Relaxed surfaces of TiMg6O8 (Cmcm)

Miller indices refer to the conventional cell with roughly a = 5.9 Å, b = 11.8 Å, c = 8.5 Å. A slab's termination, or an adsorbate's site, needn't be the most stable one. Unless it was free, the lattice is the bulk crystal's, which may come from another functional.

A (001) slab (24 Mg, 32 O and 4 Ti atoms), relaxed in r2SCAN with the first 30 atoms held:
60
Lattice="5.924 0 0 2.962 5.9089 0 0 0 29.7185" pbc="T T F"
O 5.924 1.446 11.59
O 5.924 4.418 11.742
Mg 1.483 0 11.768
Mg 4.441 0 11.768
O 2.962 1.491 11.794
Mg 1.481 2.954 11.768
Mg 4.443 2.954 11.768
O 2.962 4.463 11.946
Mg 2.962 1.48 13.888
O 1.609 3.07 13.888
O 4.315 3.07 13.888
Mg 5.924 4.314 13.888
Ti 2.962 4.548 13.888
O 4.479 5.793 13.888
O 7.369 5.793 13.888
O 2.962 4.463 15.83
Mg 1.483 0 16.008
Mg 4.441 0 16.008
O 2.962 1.491 15.983
Mg 1.481 2.954 16.008
Mg 4.443 2.954 16.008
O 5.924 4.418 16.034
O 5.924 1.446 16.186
O 1.517 0.115 18.128
O 4.407 0.115 18.128
Ti 5.924 1.361 18.128
Mg 2.962 1.595 18.128
O 4.57 2.838 18.128
O 7.277 2.838 18.128
Mg 5.924 4.429 18.128
O 2.962 4.46 7.244
O 2.962 1.492 7.529
O 5.924 1.461 7.645
Mg 1.547 3.026 7.594
Mg 4.377 3.026 7.594
O 5.924 4.427 7.587
Mg 4.435 5.857 7.56
Mg 7.413 5.857 7.56
Ti 5.924 1.37 9.641
Mg 2.962 1.578 9.64
O 1.503 0.115 9.659
O 4.421 0.115 9.659
O 4.571 2.838 9.663
O 7.277 2.838 9.663
Mg 5.924 4.432 9.661
O 5.924 1.448 20.072
O 5.924 4.41 20.207
Mg 1.503 0.014 20.254
Mg 4.42 0.014 20.254
O 2.962 1.501 20.268
Mg 4.45 2.949 20.254
Mg 7.397 2.949 20.254
O 2.962 4.494 20.407
Ti 2.962 4.575 22.273
Mg 2.962 1.479 22.38
O 1.661 3.105 22.367
O 4.263 3.105 22.367
Mg 5.924 4.266 22.37
O 4.49 5.758 22.361
O 7.357 5.758 22.361

A (120) slab (60 Mg, 80 O and 10 Ti atoms), relaxed in r2SCAN:
150
Lattice="8.4803 0 0 0 16.7342 0 0 0 23.4114" pbc="T T F"
O 2.12 3.209 7.273
O 6.36 15.705 7.262
O 0.024 1.06 7.546
O 4.216 1.06 7.546
Mg 4.251 3.144 7.51
Mg 8.469 3.144 7.51
O 0.223 5.194 7.539
O 4.017 5.194 7.539
O 2.12 7.05 7.468
Mg 0.003 7.308 7.474
Mg 4.237 7.308 7.474
O 6.36 7.56 7.468
O 4.456 9.446 7.486
O 8.265 9.446 7.486
Mg 0.13 11.506 7.524
Mg 4.11 11.506 7.524
O 6.36 11.469 7.511
O 2.12 11.714 7.546
O 4.279 13.635 7.541
O 8.442 13.635 7.541
Mg 2.12 13.668 7.506
Mg 6.36 0.935 7.586
Mg 2.12 1.11 7.603
O 6.36 2.99 7.602
Ti 6.36 9.453 7.621
Mg 6.36 13.681 7.573
O 2.12 15.715 7.604
Mg 4.332 15.706 7.571
Mg 8.388 15.706 7.571
Ti 2.12 5.121 7.733
Ti 6.36 3.2 9.499
Mg 2.12 7.413 9.502
O 6.36 9.433 9.48
O 2.12 0.901 9.62
Mg 4.247 1.069 9.614
Mg 8.474 1.069 9.614
O 6.36 1.219 9.633
O 4.415 3.177 9.593
O 8.305 3.177 9.593
Mg 4.275 5.234 9.609
Mg 8.445 5.234 9.609
O 2.12 5.309 9.587
O 4.271 7.339 9.578
Mg 6.36 7.289 9.606
O 8.45 7.339 9.578
Mg 0.043 9.429 9.601
Mg 4.197 9.429 9.601
O 0.007 11.505 9.639
Mg 2.12 11.53 9.598
O 4.233 11.505 9.639
Mg 0.005 13.615 9.614
Mg 4.235 13.615 9.614
O 2.12 13.714 9.564
O 0.183 15.696 9.649
O 4.057 15.696 9.649
O 6.36 5.193 9.71
Mg 6.36 11.485 9.671
O 6.36 13.523 9.686
Ti 2.12 15.635 9.715
O 2.12 9.425 9.767
O 6.36 3.142 11.537
Mg 2.12 1.168 11.631
O 2.12 7.384 11.57
Ti 6.36 13.701 11.63
O 4.264 1.074 11.705
Mg 6.36 1.079 11.693
O 8.457 1.074 11.705
Mg 0 3.156 11.706
Mg 4.24 3.156 11.706
O 0.024 5.239 11.707
Mg 2.12 5.233 11.718
O 4.217 5.239 11.707
Mg 0.007 7.329 11.695
Mg 4.233 7.329 11.695
O 0.181 9.397 11.714
O 4.059 9.397 11.714
O 2.12 11.338 11.695
Mg 0 11.523 11.706
Mg 4.24 11.523 11.706
O 6.36 11.709 11.716
O 4.421 13.65 11.697
O 8.299 13.65 11.697
Mg 4.247 15.718 11.717
Mg 8.473 15.718 11.717
O 2.12 15.824 11.656
Mg 6.36 5.145 11.78
O 6.36 7.223 11.755
Ti 2.12 9.346 11.781
O 6.36 15.663 11.842
O 2.12 3.17 11.875
O 6.36 13.622 13.644
O 2.12 1.12 13.702
Ti 6.36 7.412 13.696
O 2.12 9.524 13.726
Mg 2.12 11.562 13.74
O 6.36 1.004 13.825
Mg 0.035 1.078 13.802
Mg 4.205 1.078 13.802
O 0.175 3.136 13.819
O 4.065 3.136 13.819
O 2.12 5.094 13.778
Mg 0.006 5.244 13.797
Mg 4.234 5.244 13.797
O 6.36 5.411 13.791
O 4.423 7.351 13.762
O 8.297 7.351 13.762
O 6.36 9.333 13.847
Mg 4.245 9.432 13.798
Mg 8.475 9.432 13.798
O 4.247 11.542 13.772
Mg 6.36 11.517 13.813
O 8.473 11.542 13.772
Mg 4.283 13.618 13.811
Mg 8.437 13.618 13.811
O 0.031 15.708 13.834
O 4.21 15.708 13.834
Mg 2.12 15.758 13.806
Ti 2.12 3.112 13.912
O 2.12 13.614 13.932
Mg 6.36 15.634 13.91
Ti 6.36 1.192 15.679
O 2.12 3.323 15.809
Mg 6.36 5.203 15.809
Mg 2.12 5.378 15.825
Mg 0.092 7.341 15.84
Mg 4.148 7.341 15.84
O 6.36 7.331 15.807
Mg 2.12 9.365 15.838
Ti 2.12 13.594 15.791
O 4.463 1.118 15.872
O 8.257 1.118 15.872
Mg 0.011 3.169 15.902
Mg 4.229 3.169 15.902
O 4.264 5.253 15.865
O 8.457 5.253 15.865
O 0.039 9.412 15.87
O 4.201 9.412 15.87
Mg 6.36 9.379 15.906
O 6.36 11.333 15.866
Mg 4.37 11.541 15.888
Mg 8.35 11.541 15.888
O 2.12 11.578 15.9
O 0.216 13.601 15.925
O 4.025 13.601 15.925
O 2.12 15.487 15.944
Mg 4.243 15.739 15.937
Mg 8.477 15.739 15.937
O 6.36 15.997 15.944
O 6.36 3.103 16.138
O 2.12 7.342 16.149

A (130) slab (48 Mg, 64 O and 8 Ti atoms), relaxed in r2SCAN with the first 46 atoms held:
120
Lattice="8.4803 0 0 0 10.6712 0 0 0 27.4106" pbc="T T F"
O 0.026 5.768 11.436
Mg 2.12 5.774 11.427
O 4.214 5.768 11.436
Mg 6.36 5.71 11.522
O 6.36 3.683 11.667
Mg 0 3.725 11.834
Mg 4.24 3.725 11.834
O 2.12 3.767 12.001
Mg 2.12 1.739 12.146
O 4.266 1.681 12.232
Mg 6.36 1.675 12.241
O 8.455 1.681 12.232
O 2.12 10.387 12.578
Mg 0 10.295 12.655
Mg 4.24 10.295 12.655
O 6.36 10.26 12.77
O 4.418 8.26 13.038
Ti 6.36 8.307 12.967
O 8.302 8.26 13.038
O 6.36 6.362 13.448
O 2.12 6.021 13.5
Mg 0 6.191 13.474
Mg 4.24 6.191 13.474
O 0.178 4.122 13.91
O 4.062 4.122 13.91
Ti 2.12 4.075 13.981
O 2.12 2.123 14.178
Mg 0 2.087 14.293
Mg 4.24 2.087 14.293
O 6.36 1.995 14.37
O 0.026 0.03 14.716
Mg 2.12 0.036 14.707
O 4.214 0.03 14.716
Mg 6.36 10.643 14.803
O 6.36 8.616 14.947
Mg 0 8.658 15.114
Mg 4.24 8.658 15.114
O 2.12 8.7 15.282
Mg 2.12 6.672 15.426
O 4.266 6.614 15.513
Mg 6.36 6.608 15.522
O 8.455 6.614 15.513
Mg 0 4.557 15.935
O 2.12 4.649 15.858
Mg 4.24 4.557 15.935
O 6.36 4.521 16.05
O 0.427 4.692 7.292
O 3.813 4.692 7.292
O 2.12 2.568 7.617
Mg 4.335 2.743 7.695
Mg 8.386 2.743 7.695
O 6.36 2.7 7.837
Ti 2.12 4.371 7.802
O 4.253 0.768 8.192
O 8.468 0.768 8.192
Mg 2.12 0.735 8.25
Mg 6.36 0.679 8.276
O 6.36 9.38 8.326
O 2.12 9.445 8.632
Mg 4.344 9.443 8.613
Mg 8.376 9.443 8.613
Mg 2.12 7.479 8.943
O 4.263 7.452 9.001
Mg 6.36 7.514 9.021
O 8.458 7.452 9.001
Mg 4.302 5.434 9.22
Mg 8.418 5.434 9.22
O 2.12 5.472 9.342
O 6.36 5.347 9.414
O 4.415 3.33 9.723
O 8.306 3.33 9.723
Ti 6.36 3.351 9.676
O 2.12 1.057 10.242
Mg 4.252 1.249 10.198
Mg 8.469 1.249 10.198
O 6.36 1.421 10.198
Ti 2.12 9.801 10.749
O 0.19 9.855 10.651
O 4.05 9.855 10.651
O 2.12 7.868 10.93
Mg 0.003 7.802 11.028
Mg 4.237 7.802 11.028
O 6.36 7.737 11.105
Ti 6.36 2.576 16.244
O 4.425 2.532 16.306
O 8.296 2.532 16.306
O 2.12 0.292 16.743
Mg 0.016 0.441 16.733
Mg 4.224 0.441 16.733
O 6.36 0.63 16.704
O 0.17 9.065 17.16
O 4.071 9.065 17.16
Ti 2.12 9.028 17.27
Mg 0.043 7.038 17.54
Mg 4.197 7.038 17.54
O 2.12 7.069 17.457
O 6.36 6.943 17.612
O 0.013 4.954 18.116
O 4.227 4.954 18.116
Mg 2.12 4.859 18.192
Mg 6.36 4.885 18.214
Mg 0.114 2.843 18.314
Mg 4.126 2.843 18.314
O 6.36 2.858 18.302
O 2.12 2.878 18.544
Mg 6.36 0.803 18.72
Mg 2.12 0.941 18.683
O 4.268 0.862 18.755
O 8.453 0.862 18.755
O 2.12 9.637 19.088
Mg 0.013 9.551 19.19
Mg 4.227 9.551 19.19
Ti 6.36 7.559 19.371
O 4.455 7.611 19.535
O 8.266 7.611 19.535
O 6.36 9.523 19.456
O 2.12 5.435 20.142
Mg 0.251 5.805 20.051
Mg 3.989 5.805 20.051
O 6.36 5.797 20.109
